Relaxed structures from a DFT study of a Ga dangling bond (backed by three N) near the interface of Si3N4 on the polar faces of GaN

They can include metastable forms and reference structures, such as a clean host or a free molecule. Learned potentials proposed many of the starting structures, and made any amorphous part.

A periodic cell (Ga75H20N146Si50, charge +1), relaxed in HSE06:
291
Lattice="11.4786 0 0 -0.4415 11.4701 0 -0.2932 -0.2245 23.9293" pbc="T T T"
H 7.25 10.306 0.025
N 10.161 1.232 0.449
N 0.029 6.63 0.537
N 9.183 4.405 0.684
N 6.995 1.967 0.821
N 3.839 2.715 0.836
N 0.761 3.567 0.835
N 6.129 4.982 0.756
N 2.165 8.861 0.839
N 10.538 9.639 0.794
N 4.304 11.091 0.776
N 1.685 0.435 0.87
N 3.055 5.778 0.889
N 8.305 7.359 0.928
N 5.265 8.081 0.9
N 7.419 10.405 1.014
Ga 8.74 2.501 1.251
Ga 10.134 7.842 1.347
Ga 9.231 10.975 1.321
Ga 6.529 0.272 1.448
Ga 0.402 1.684 1.362
Ga 5.691 3.176 1.405
Ga 10.951 4.877 1.412
Ga 4.754 6.264 1.412
Ga 1.779 7.033 1.362
Ga 0.84 10.185 1.397
Ga 3.377 0.903 1.454
Ga 2.581 4.083 1.464
Ga 7.844 5.563 1.451
Ga 3.917 9.34 1.493
Ga 7 8.616 1.561
N 0.354 1.746 3.347
N 8.799 2.507 3.276
N 10.968 4.835 3.339
N 10.106 7.85 3.313
N 9.22 10.943 3.306
N 6.534 0.198 3.405
N 3.476 0.95 3.411
N 5.654 3.265 3.37
N 2.569 4.003 3.412
N 7.876 5.552 3.376
N 4.818 6.321 3.386
N 1.691 7.095 3.353
N 3.911 9.367 3.414
N 0.815 10.127 3.374
N 7.004 8.616 3.467
Ga 1.683 0.456 3.983
Ga 10.092 1.241 3.994
Ga 7.013 1.999 3.95
Ga 3.904 2.737 4.023
Ga 0.802 3.514 3.997
Ga 9.21 4.272 3.975
Ga 6.104 5.033 4.016
Ga 3.026 5.811 3.97
Ga -0.051 6.606 4.011
Ga 8.352 7.337 4.012
Ga 2.124 8.864 4.019
Ga 10.53 9.649 3.975
Ga 7.456 10.43 4.005
Ga 5.231 8.086 4.055
Ga 4.346 11.159 4.054
N 7.009 1.99 5.932
N 9.214 4.279 5.934
N 3.025 5.812 5.943
N 10.529 9.651 5.941
N 1.688 0.463 5.974
N 10.096 1.227 5.972
N 3.906 2.746 5.979
N 0.81 3.514 5.966
N 6.117 5.036 5.962
N -0.065 6.589 5.962
N 8.344 7.348 5.959
N 5.229 8.1 5.993
N 2.133 8.879 5.973
N 7.456 10.417 5.963
N 4.346 11.162 6.003
Ga 6.563 0.212 6.595
Ga 3.454 0.969 6.611
Ga 0.381 1.736 6.619
Ga 8.761 2.499 6.578
Ga 5.677 3.249 6.585
Ga 2.587 4.032 6.583
Ga 10.975 4.8 6.576
Ga 7.884 5.558 6.559
Ga 4.787 6.305 6.592
Ga 1.715 7.088 6.586
Ga 10.102 7.881 6.597
Ga 7.005 8.627 6.573
Ga 3.898 9.373 6.609
Ga 0.81 10.149 6.61
Ga 9.215 10.91 6.606
N 8.758 2.502 8.544
N 5.67 3.242 8.543
N 10.987 4.807 8.537
N 7.882 5.569 8.5
N 4.794 6.294 8.544
N 1.72 7.092 8.534
N 6.999 8.631 8.522
N 6.553 0.198 8.564
N 3.457 0.97 8.58
N 0.391 1.735 8.646
N 2.592 4.03 8.551
N 10.109 7.912 8.552
N 3.895 9.361 8.554
N 0.818 10.145 8.596
N 9.215 10.909 8.579
Ga 9.203 4.31 9.124
Ga -0.052 6.616 9.134
Ga 8.335 7.358 9.119
Ga 5.238 8.086 9.138
Ga 1.736 0.422 9.241
Ga 10.059 1.223 9.168
Ga 6.988 1.983 9.186
Ga 3.906 2.758 9.212
Ga 0.845 3.565 9.182
Ga 6.131 5.023 9.153
Ga 3.024 5.814 9.193
Ga 2.142 8.857 9.221
Ga 7.441 10.395 9.19
Ga 4.33 11.139 9.177
Ga 10.546 9.678 9.287
N 8.346 7.378 11.036
N 9.202 4.341 11.051
N 6.145 4.985 11.107
N 3.011 5.811 11.141
N -0.055 6.642 11.055
N 5.248 8.051 11.077
N 4.278 11.096 11.116
N 10.071 1.241 11.175
N 7 1.963 11.158
N 3.9 2.759 11.17
N 0.841 3.562 11.236
N 2.147 8.84 11.181
N 7.435 10.398 11.164
N 1.719 0.429 11.305
N 10.557 9.745 11.328
Ga 0.385 1.745 11.447
Ga 6.48 0.158 11.721
Ga 8.762 2.581 11.707
Ga 10.947 4.892 11.656
Ga 7.87 5.628 11.718
Ga 4.806 6.256 11.707
Ga 10.089 7.893 11.736
Ga 6.999 8.584 11.708
Ga 5.674 3.223 11.779
Ga 1.679 7.055 11.819
Ga 3.935 9.281 11.755
Ga 3.517 0.972 11.878
Ga 2.636 4.069 11.927
Ga 9.124 10.976 11.896
Ga 0.922 10.076 12.035
H 3.738 1.116 13.458
N 6.111 0.014 13.552
N 8.984 2.94 13.551
N 10.803 5.196 13.585
N 8.09 5.764 13.631
N 5.022 6.093 13.601
N 9.994 7.809 13.63
N 6.985 8.269 13.594
N 1.399 7.128 13.738
N 4.057 8.673 13.744
N 2.959 4.28 13.795
N 9.034 -0.011 13.943
N 5.581 3.126 13.872
H -0.011 4.521 13.996
N 1.561 9.805 13.961
H 6.548 3.381 14.099
Si 9.166 4.569 14.081
H 4.263 9.603 14.136
Si 8.4 7.407 14.156
Si 5.496 7.601 14.197
Si -0.218 6.833 14.269
Si 4.56 4.644 14.362
Si 2.384 8.328 14.486
H 9.318 10.96 14.507
Si 5.61 1.335 14.592
H 0.521 2.555 14.555
Si 6.96 11.175 14.625
Si 8.841 1.714 14.722
N 0.563 3.386 15.129
N 7.266 1.372 15.287
Si 2.185 3.915 15.265
Si 0.891 10.586 15.257
N 1.501 0.807 15.462
N 9.215 4.311 15.742
N 10.672 10.629 15.686
N 3.362 2.734 15.834
N 4.655 0.461 15.896
N 10.118 1.827 15.896
N 5.691 7.643 15.905
N 8.466 7.849 15.858
N 6.587 10.169 15.925
N -0.393 6.78 16.012
N 4.696 4.822 16.089
Si 10.626 3.451 16.168
N 2.8 8.039 16.172
Si -0.107 0.783 16.299
Si 3.011 1.173 16.261
H 9.049 5.09 16.365
N 1.944 5.253 16.39
Si 7.035 8.582 16.442
Si 9.803 7.573 16.902
Si 4.375 7.922 16.902
N 1.299 10.042 16.893
Si 5.271 10.862 16.921
Si 4.524 3.33 16.981
H 6.414 2.051 17.074
Si 3.437 5.388 17.203
Si 0.491 5.746 17.155
Si -0.356 10.183 17.308
N 4.245 9.572 17.518
N 11.078 4.203 17.606
Si 2.514 9.163 17.601
N 5.675 2.344 17.715
H 6.814 6.043 17.84
N 2.568 1.352 17.902
N 10.308 8.9 17.941
N -0.144 0.301 18.007
N 9.403 6.418 18.089
N 4.058 6.692 18.098
N 6.837 0.115 18.173
N 3.485 3.994 18.194
N 7.082 8.764 18.152
H 2.062 0.598 18.338
N 0.604 6.74 18.584
H 8.716 2.141 18.739
Si 7.93 5.982 18.799
Si 2.671 2.716 18.932
Si 7.362 10.357 18.879
Si 10.064 3.882 19.048
N 9.658 2.201 19.11
Si 5.886 1.271 19.154
N 8.359 4.417 19.339
N 2.106 8.842 19.328
Si 10.364 0.676 19.426
Si 10.57 6.505 19.377
N 8.975 10.666 19.493
Si 10.104 9.289 19.641
Si 6.502 8.117 19.718
Si 4.277 6.269 19.822
Si 1.604 7.258 19.934
N 4.975 -0.085 19.951
N 1.312 3.021 19.971
N 3.837 2.268 20.089
N 10.937 4.968 20.07
N 5.426 4.892 20.169
N 7.497 6.851 20.246
N 2.565 5.854 20.266
N 9.893 7.765 20.316
N 4.894 7.917 20.265
N 6.639 9.745 20.316
N 6.402 2.47 20.361
Si 7.111 4.038 20.437
N 2.138 0.314 20.495
Si 1.131 4.651 20.612
N -0.028 9.883 20.584
Si 1.717 10.057 20.574
Si 4.897 3.352 20.749
Si 3.773 0.717 20.797
Si 4.782 9.73 20.801
N 10.991 0.927 21.139
Si 1.132 1.593 21.054
H -0.385 10.694 21.103
N 0.694 7.354 21.541
Si 8.69 7.363 21.469
H 0.149 8.213 21.493
N 3.138 9.882 21.666
Si 7.262 10.083 21.915
N 8.372 0.269 22.153
N 7.361 4.296 22.173
N 0.774 4.822 22.32
N 8.198 8.732 22.321
N 4.512 3.623 22.405
N 9.545 6.017 22.358
N 5.529 10.139 22.399
H 7.567 0.816 22.473
N 4.071 0.932 22.471
Si 9.807 1.25 22.507
N 1.674 2.293 22.539
N 10.12 3.025 22.525
H 5.481 6.109 22.554
Si -0.169 6.227 22.639
Si 8.968 4.389 22.836
Si 5.781 4.714 22.933
Si 3.425 2.398 23.044
Si 0.378 3.346 23.041
Si 4.053 10.823 22.954
H 1.927 8.642 23.748
H 10.179 9.401 23.705
H 7.961 7.297 23.849
H 5.013 7.912 23.812

A periodic cell (Ga75H20N146Si50, net moment 1 μB), relaxed in HSE06:
291
Lattice="11.4786 0 0 -0.4415 11.4701 0 -0.2932 -0.2245 23.9293" pbc="T T T"
H 7.252 10.302 0.024
N 10.163 1.231 0.445
N 0.031 6.63 0.536
N 9.185 4.405 0.682
N 6.996 1.965 0.816
N 3.841 2.714 0.835
N 0.764 3.567 0.832
N 6.133 4.981 0.758
N 2.168 8.859 0.838
N 10.54 9.637 0.792
N 4.306 11.088 0.775
N 1.688 0.433 0.861
N 3.058 5.778 0.883
N 8.308 7.359 0.928
N 5.268 8.08 0.901
N 7.42 10.403 1.012
Ga 8.741 2.5 1.253
Ga 9.234 10.973 1.322
Ga 0.405 1.682 1.361
Ga 5.693 3.174 1.408
Ga 10.953 4.876 1.413
Ga 4.756 6.262 1.416
Ga 1.782 7.031 1.366
Ga 10.137 7.841 1.352
Ga 0.842 10.184 1.397
Ga 6.532 0.271 1.45
Ga 3.378 0.902 1.454
Ga 2.584 4.083 1.465
Ga 7.847 5.562 1.454
Ga 3.919 9.339 1.496
Ga 7.002 8.616 1.564
N 0.357 1.745 3.339
N 8.801 2.507 3.271
N 10.97 4.835 3.335
N 10.109 7.849 3.314
N 9.223 10.941 3.302
N 6.536 0.197 3.404
N 3.479 0.95 3.406
N 5.656 3.263 3.37
N 2.572 4.002 3.408
N 7.878 5.551 3.377
N 4.819 6.319 3.386
N 1.693 7.093 3.353
N 3.912 9.367 3.415
N 0.817 10.125 3.369
N 7.006 8.615 3.467
Ga 1.685 0.455 3.987
Ga 10.094 1.24 3.995
Ga 7.016 1.998 3.958
Ga 3.904 2.736 4.029
Ga 0.805 3.512 3.998
Ga 9.214 4.27 3.981
Ga 6.105 5.032 4.021
Ga 3.026 5.808 3.979
Ga -0.05 6.603 4.017
Ga 8.354 7.336 4.018
Ga 2.124 8.864 4.025
Ga 10.532 9.649 3.981
Ga 7.459 10.43 4.011
Ga 5.232 8.085 4.06
Ga 4.347 11.16 4.06
N 7.012 1.99 5.932
N 9.217 4.277 5.933
N 3.025 5.809 5.946
N 10.531 9.651 5.941
N 1.691 0.461 5.962
N 10.097 1.226 5.959
N 3.906 2.745 5.979
N 0.812 3.514 5.955
N 6.119 5.035 5.962
N -0.063 6.586 5.963
N 8.346 7.346 5.959
N 5.23 8.099 5.994
N 2.133 8.879 5.974
N 7.459 10.417 5.964
N 4.346 11.162 6.003
Ga 6.564 0.212 6.602
Ga 3.449 0.968 6.625
Ga 0.384 1.735 6.626
Ga 8.767 2.495 6.589
Ga 5.678 3.246 6.592
Ga 2.581 4.027 6.597
Ga 10.982 4.792 6.59
Ga 7.888 5.555 6.565
Ga 4.787 6.302 6.599
Ga 1.715 7.088 6.594
Ga 10.106 7.88 6.603
Ga 7.008 8.627 6.579
Ga 3.898 9.374 6.615
Ga 0.812 10.156 6.624
Ga 9.22 10.916 6.616
N 8.767 2.498 8.545
N 5.673 3.239 8.544
N 10.994 4.796 8.541
N 7.884 5.568 8.502
N 4.793 6.292 8.546
N 1.72 7.092 8.537
N 7.001 8.632 8.523
N 6.552 0.197 8.564
N 3.448 0.97 8.582
N 0.395 1.733 8.6
N 2.584 4.024 8.555
N 10.112 7.908 8.553
N 3.896 9.36 8.555
N 0.82 10.155 8.598
N 9.221 10.916 8.579
Ga 9.209 4.304 9.13
Ga -0.051 6.605 9.139
Ga 8.338 7.357 9.123
Ga 5.238 8.085 9.143
Ga 10.098 1.233 9.209
Ga 6.998 1.982 9.191
Ga 3.902 2.755 9.216
Ga 0.839 3.522 9.236
Ga 6.132 5.02 9.157
Ga 3.018 5.804 9.199
Ga 2.137 8.863 9.224
Ga 7.449 10.401 9.193
Ga 4.323 11.144 9.179
Ga 1.709 0.45 9.292
Ga 10.55 9.682 9.288
N 8.347 7.378 11.038
N 9.202 4.342 11.055
N 6.146 4.986 11.108
N 3.012 5.809 11.145
N -0.058 6.641 11.059
N 5.251 8.049 11.08
N 4.285 11.094 11.116
N 10.078 1.248 11.161
N 6.999 1.963 11.158
N 3.902 2.76 11.172
N 0.838 3.551 11.226
N 2.148 8.836 11.182
N 7.439 10.396 11.163
N 1.726 0.43 11.288
N 10.558 9.742 11.321
Ga 6.484 0.157 11.717
Ga 8.779 2.567 11.702
Ga 10.964 4.873 11.651
Ga 7.875 5.624 11.716
Ga 4.803 6.252 11.707
Ga 10.092 7.898 11.734
Ga 7.002 8.588 11.708
Ga 5.673 3.22 11.776
Ga 1.677 7.054 11.816
Ga 3.934 9.281 11.75
Ga 3.503 0.969 11.865
Ga 0.372 1.736 11.908
Ga 2.609 4.058 11.92
Ga 9.137 11.002 11.874
Ga 0.93 10.104 12.015
N 6.107 -0.005 13.548
H 3.803 1.131 13.454
N 8.947 2.948 13.554
N 10.797 5.197 13.586
N 8.086 5.77 13.632
N 5.019 6.089 13.603
N 9.993 7.812 13.631
N 6.982 8.271 13.597
N 1.397 7.126 13.739
N 4.057 8.668 13.744
N 2.952 4.275 13.796
N 9.022 -0.005 13.944
N 5.577 3.126 13.868
H -0.015 4.531 14.001
N 1.568 9.806 13.961
H 6.545 3.374 14.096
Si 9.157 4.57 14.078
H 4.265 9.601 14.129
Si 8.399 7.409 14.151
Si 5.495 7.597 14.194
Si -0.221 6.832 14.263
H 0.461 2.632 14.447
Si 4.554 4.637 14.357
Si 2.382 8.329 14.482
H 9.317 10.97 14.494
Si 5.587 1.323 14.568
Si 6.955 11.176 14.624
Si 8.829 1.712 14.714
N 0.554 3.378 15.138
N 7.248 1.37 15.28
Si 2.176 3.9 15.261
Si 0.894 10.588 15.251
N 1.512 0.8 15.487
N 9.211 4.319 15.743
N 10.672 10.634 15.679
N 3.363 2.73 15.84
N 4.65 0.453 15.898
N 10.099 1.827 15.904
N 5.691 7.639 15.906
N 8.466 7.85 15.858
N 6.585 10.167 15.927
N -0.393 6.779 16.012
N 4.697 4.82 16.088
Si 10.617 3.449 16.163
N 2.801 8.034 16.171
Si -0.104 0.793 16.278
Si 3.014 1.168 16.27
H 9.057 5.105 16.359
N 1.943 5.241 16.395
Si 7.034 8.581 16.437
Si 9.804 7.575 16.897
Si 4.374 7.919 16.9
N 1.292 10.03 16.893
Si 5.268 10.859 16.915
Si 4.526 3.328 16.978
H 6.402 2.036 17.058
Si 0.489 5.742 17.149
Si 3.438 5.383 17.199
Si -0.361 10.19 17.299
N 4.244 9.569 17.521
N 11.071 4.202 17.605
Si 2.511 9.158 17.595
N 5.678 2.34 17.713
H 6.81 6.045 17.841
N 2.579 1.348 17.915
N 10.306 8.905 17.936
N -0.146 0.307 17.999
N 9.401 6.423 18.088
N 4.057 6.688 18.097
N 6.84 0.112 18.172
N 3.493 3.993 18.198
N 7.083 8.761 18.151
H 2.043 0.605 18.333
N 0.604 6.737 18.582
H 8.735 2.136 18.686
Si 7.93 5.985 18.796
Si 2.673 2.717 18.934
Si 7.365 10.354 18.875
Si 10.063 3.882 19.044
Si 5.896 1.27 19.148
N 9.652 2.201 19.116
N 8.357 4.419 19.336
N 2.108 8.839 19.329
Si 10.365 0.677 19.418
Si 10.569 6.505 19.373
N 8.976 10.666 19.494
Si 10.107 9.29 19.635
Si 6.502 8.117 19.715
Si 4.275 6.268 19.818
Si 1.603 7.257 19.931
N 4.978 -0.078 19.951
N 1.306 3.022 19.967
N 3.823 2.278 20.108
N 10.933 4.969 20.07
N 5.426 4.895 20.172
N 7.498 6.852 20.246
N 2.564 5.853 20.267
N 9.896 7.766 20.314
N 4.895 7.917 20.264
N 6.64 9.745 20.314
N 6.399 2.472 20.358
Si 7.111 4.038 20.434
N 2.14 0.312 20.5
Si 1.127 4.65 20.608
N -0.026 9.883 20.583
Si 1.719 10.056 20.571
Si 3.774 0.721 20.797
Si 4.897 3.355 20.751
Si 4.783 9.732 20.797
N 10.992 0.928 21.136
Si 1.132 1.594 21.051
H -0.383 10.696 21.099
N 0.695 7.354 21.542
Si 8.692 7.364 21.466
H 0.15 8.214 21.492
N 3.141 9.881 21.664
Si 7.263 10.083 21.912
N 8.373 0.27 22.153
N 7.364 4.295 22.171
N 0.773 4.823 22.317
N 8.199 8.733 22.319
N 4.518 3.623 22.408
N 9.546 6.019 22.357
N 5.531 10.14 22.397
H 7.57 0.812 22.487
N 4.074 0.931 22.472
Si 9.809 1.25 22.505
N 1.676 2.295 22.536
N 10.122 3.025 22.523
H 5.487 6.109 22.557
Si -0.167 6.228 22.64
Si 8.97 4.389 22.835
Si 5.786 4.713 22.936
Si 3.428 2.398 23.043
Si 0.38 3.346 23.04
Si 4.055 10.822 22.953
H 1.93 8.638 23.748
H 10.18 9.398 23.703
H 7.964 7.295 23.849
H 5.015 7.911 23.812

A periodic cell (Ga75H20N146Si50, charge -1), relaxed in HSE06:
291
Lattice="11.4786 0 0 -0.4415 11.4701 0 -0.2932 -0.2245 23.9293" pbc="T T T"
H 7.253 10.3 0.02
N 10.165 1.232 0.442
N 0.033 6.631 0.535
N 9.186 4.406 0.68
N 6.998 1.965 0.809
N 3.842 2.715 0.833
N 0.765 3.568 0.829
N 6.136 4.982 0.758
N 2.17 8.859 0.835
N 10.542 9.637 0.789
N 4.307 11.088 0.773
N 1.69 0.433 0.853
N 3.06 5.779 0.877
N 8.309 7.36 0.926
N 5.269 8.08 0.898
N 7.422 10.403 1.008
Ga 8.742 2.5 1.254
Ga 9.236 10.974 1.322
Ga 6.533 0.271 1.45
Ga 0.408 1.682 1.36
Ga 5.695 3.173 1.408
Ga 10.954 4.876 1.412
Ga 4.757 6.262 1.418
Ga 1.784 7.031 1.367
Ga 10.139 7.842 1.353
Ga 0.845 10.184 1.396
Ga 3.379 0.902 1.453
Ga 2.586 4.085 1.464
Ga 7.849 5.563 1.456
Ga 3.921 9.339 1.496
Ga 7.004 8.616 1.564
N 0.359 1.744 3.333
N 8.802 2.507 3.266
N 10.971 4.835 3.331
N 1.695 7.092 3.35
N 10.11 7.849 3.311
N 9.224 10.941 3.297
N 6.537 0.197 3.4
N 3.481 0.949 3.401
N 5.658 3.263 3.366
N 2.574 4.003 3.404
N 7.879 5.552 3.374
N 4.82 6.319 3.385
N 3.914 9.366 3.412
N 0.819 10.125 3.364
N 7.007 8.615 3.465
Ga 1.687 0.455 3.991
Ga 10.097 1.24 3.996
Ga 7.017 1.998 3.961
Ga 3.905 2.736 4.03
Ga 0.807 3.511 4
Ga 9.216 4.27 3.983
Ga 6.107 5.031 4.024
Ga 3.027 5.808 3.985
Ga -0.048 6.603 4.019
Ga 8.356 7.336 4.021
Ga 2.126 8.864 4.028
Ga 10.535 9.649 3.983
Ga 7.461 10.43 4.014
Ga 5.233 8.085 4.063
Ga 4.348 11.16 4.061
N 7.013 1.989 5.928
N 0.813 3.513 5.948
N 9.219 4.278 5.928
N 3.026 5.808 5.945
N 10.533 9.65 5.936
N 1.693 0.46 5.956
N 10.099 1.227 5.951
N 3.908 2.745 5.974
N 6.12 5.035 5.961
N -0.061 6.585 5.96
N 8.348 7.346 5.957
N 5.232 8.098 5.993
N 2.135 8.878 5.971
N 7.46 10.417 5.96
N 4.348 11.162 6
Ga 6.566 0.212 6.607
Ga 3.449 0.969 6.63
Ga 0.386 1.735 6.635
Ga 8.77 2.495 6.593
Ga 5.678 3.244 6.598
Ga 2.58 4.025 6.606
Ga 10.984 4.789 6.597
Ga 7.89 5.554 6.57
Ga 4.787 6.301 6.606
Ga 1.716 7.087 6.601
Ga 10.109 7.88 6.608
Ga 7.01 8.628 6.585
Ga 3.898 9.374 6.62
Ga 0.814 10.157 6.631
Ga 9.223 10.917 6.62
N 8.767 2.501 8.535
N 5.675 3.239 8.544
N 10.994 4.793 8.537
N 7.884 5.569 8.502
N 4.792 6.292 8.548
N 1.721 7.091 8.538
N 7.002 8.632 8.524
N 6.556 0.197 8.562
N 3.452 0.971 8.576
N 0.398 1.731 8.589
N 2.585 4.021 8.552
N 10.113 7.905 8.551
N 3.897 9.36 8.555
N 0.822 10.154 8.591
N 9.224 10.915 8.57
Ga 9.213 4.301 9.135
Ga -0.052 6.597 9.147
Ga 8.34 7.358 9.128
Ga 5.239 8.086 9.148
Ga 10.107 1.237 9.23
Ga 7.005 1.982 9.198
Ga 3.901 2.754 9.221
Ga 6.133 5.02 9.162
Ga 3.014 5.798 9.208
Ga 2.134 8.865 9.231
Ga 7.457 10.404 9.199
Ga 4.322 11.148 9.183
Ga 1.706 0.455 9.32
Ga 0.838 3.509 9.272
Ga 10.553 9.684 9.29
N 8.346 7.379 11.041
N 10.061 1.25 11.143
N 9.201 4.344 11.056
N 6.147 4.988 11.108
N 3.017 5.807 11.149
N -0.063 6.642 11.064
N 5.253 8.048 11.083
N 4.298 11.091 11.116
N 6.993 1.965 11.159
N 3.903 2.763 11.175
N 0.838 3.559 11.22
N 2.15 8.828 11.185
N 7.445 10.391 11.163
N 1.75 0.417 11.271
N 10.559 9.739 11.312
Ga 10.978 4.856 11.649
Ga 6.495 0.155 11.716
Ga 8.793 2.558 11.701
Ga 7.879 5.622 11.716
Ga 4.802 6.25 11.708
Ga 10.096 7.902 11.734
Ga 7.005 8.592 11.71
Ga 3.933 9.282 11.748
Ga 5.672 3.22 11.777
Ga 1.676 7.049 11.815
Ga 3.495 0.967 11.85
Ga 2.581 4.045 11.92
Ga 9.154 11.025 11.864
Ga 0.934 10.127 12.004
Ga 0.36 1.693 12.22
N 6.101 -0.031 13.544
H 3.885 1.153 13.46
N 8.898 2.959 13.559
N 10.79 5.192 13.589
N 8.082 5.777 13.633
N 5.017 6.087 13.606
N 9.994 7.813 13.633
N 6.98 8.272 13.601
N 1.395 7.122 13.742
N 4.057 8.663 13.747
N 2.946 4.273 13.802
N 9.005 -0.001 13.949
N 5.573 3.131 13.863
H -0.024 4.525 14.002
N 1.574 9.805 13.966
H 6.543 3.367 14.095
Si 9.145 4.57 14.079
Si 8.399 7.412 14.148
H 4.265 9.599 14.124
Si 5.493 7.595 14.194
Si -0.224 6.825 14.26
H 0.436 2.663 14.397
Si 4.549 4.633 14.353
Si 5.549 1.309 14.536
Si 2.38 8.329 14.48
H 9.312 10.981 14.485
Si 6.945 11.178 14.626
Si 8.813 1.712 14.709
N 0.547 3.369 15.155
Si 0.892 10.593 15.246
N 7.222 1.368 15.271
Si 2.166 3.888 15.262
N 1.52 0.793 15.521
N 9.207 4.329 15.747
N 10.669 10.639 15.674
N 3.363 2.726 15.847
N 4.641 0.441 15.901
N 10.075 1.83 15.916
N 5.69 7.635 15.908
N 8.466 7.852 15.859
N 6.58 10.165 15.931
N -0.392 6.779 16.015
N 4.7 4.818 16.089
Si 10.61 3.448 16.16
N 2.802 8.029 16.174
Si -0.108 0.804 16.257
Si 3.017 1.164 16.284
H 9.066 5.121 16.356
N 1.944 5.235 16.404
Si 7.032 8.58 16.434
Si 9.806 7.579 16.893
Si 4.373 7.918 16.9
N 1.283 10.017 16.894
Si 5.262 10.856 16.91
H 6.387 2.017 17.039
Si 4.529 3.326 16.975
Si 0.488 5.737 17.147
Si 3.441 5.379 17.198
Si -0.366 10.198 17.291
N 4.242 9.565 17.529
N 11.061 4.203 17.609
Si 2.507 9.154 17.59
N 5.68 2.333 17.709
H 6.806 6.049 17.844
N 2.59 1.345 17.933
N 10.303 8.91 17.934
N -0.15 0.313 17.995
N 9.398 6.43 18.089
N 4.059 6.685 18.099
N 6.844 0.109 18.172
N 3.502 3.991 18.204
N 7.084 8.759 18.152
H 2.014 0.617 18.326
H 8.758 2.133 18.634
N 0.602 6.736 18.585
Si 7.929 5.989 18.794
Si 2.674 2.721 18.937
Si 7.367 10.352 18.872
Si 10.06 3.884 19.043
Si 5.907 1.268 19.141
N 9.644 2.202 19.126
N 8.354 4.423 19.335
N 2.108 8.837 19.331
Si 10.365 0.679 19.411
Si 10.567 6.507 19.37
N 8.976 10.666 19.497
Si 10.11 9.292 19.631
Si 6.501 8.118 19.713
Si 4.274 6.269 19.815
Si 1.602 7.257 19.93
N 4.98 -0.07 19.952
N 1.298 3.024 19.964
N 3.806 2.29 20.131
N 10.927 4.971 20.073
N 5.427 4.898 20.177
N 7.498 6.854 20.248
N 2.562 5.853 20.269
N 9.898 7.769 20.315
N 4.895 7.918 20.266
N 6.639 9.747 20.313
N 6.394 2.475 20.355
Si 7.11 4.04 20.431
N 2.14 0.312 20.508
Si 1.123 4.652 20.605
N -0.026 9.884 20.584
Si 1.72 10.056 20.57
Si 3.774 0.726 20.798
Si 4.895 3.358 20.753
Si 4.784 9.736 20.794
Si 1.133 1.596 21.049
N 10.991 0.931 21.134
H -0.383 10.698 21.097
N 0.696 7.356 21.546
Si 8.693 7.367 21.464
H 0.15 8.216 21.494
N 3.143 9.881 21.664
Si 7.264 10.085 21.909
N 8.373 0.271 22.153
N 7.366 4.294 22.169
N 0.772 4.824 22.316
N 8.2 8.735 22.318
N 4.523 3.626 22.413
N 9.545 6.021 22.358
N 5.533 10.142 22.396
H 7.573 0.811 22.499
N 4.075 0.931 22.474
Si 9.811 1.252 22.501
N 1.677 2.298 22.534
N 10.123 3.027 22.522
H 5.494 6.111 22.559
Si -0.167 6.23 22.639
Si 8.971 4.391 22.834
Si 5.79 4.714 22.936
Si 3.429 2.4 23.041
Si 0.381 3.348 23.038
Si 4.056 10.822 22.952
H 1.933 8.637 23.745
H 10.181 9.398 23.699
H 7.967 7.296 23.847
H 5.017 7.91 23.811
